Relaxed crystal structures

RhP3 (Im-3), no spin, relaxed in r2SCAN:
{"group": "Im-3", "cell": {"a": 8.027}, "sites": [["Rh", "8c", 0.25, 0.25, 0.25], ["P", "24g", 0, 0.355, 0.1396]]}

BeSiP2 (I-42d), no spin, relaxed in r2SCAN:
{"group": "I-42d", "cell": {"a": 5.117, "c": 10.2}, "sites": [["Be", "4a", 0, 0, 0], ["Si", "4b", 0, 0, 0.5], ["P", "8d", 0.2366, 0.25, 0.125]]}

BeGeP2 (I-42d), no spin, relaxed in r2SCAN:
{"group": "I-42d", "cell": {"a": 5.185, "c": 10.397}, "sites": [["Be", "4a", 0, 0, 0], ["Ge", "4b", 0, 0, 0.5], ["P", "8d", 0.2244, 0.25, 0.125]]}
